Relaxed structures: bilayer Ti2SbTe2

The layers stand free in vacuum.

The bilayer (2 Sb, 4 Te and 4 Ti atoms), relaxed in r2SCAN+rVV10:
10
Lattice="3.846 0 0 -1.923 3.3308 0 0 0 32.4" pbc="T T F"
Te 0 0 7.963
Ti 0 2.221 9.631
Sb 1.923 1.11 11.28
Ti 0 0 12.931
Te 0 2.221 14.588
Te 1.923 1.11 17.812
Ti 0 0 19.469
Sb 0 2.221 21.12
Ti 1.923 1.11 22.769
Te 0 0 24.437

One layer alone (1 Sb, 2 Te and 2 Ti atoms), relaxed in r2SCAN+rVV10:
5
Lattice="3.846 0 0 -1.923 3.3308 0 0 0 32.4" pbc="T T F"
Te 1.923 1.11 17.807
Ti 0 0 19.472
Sb 0 2.221 21.122
Ti 1.923 1.11 22.771
Te 0 0 24.436
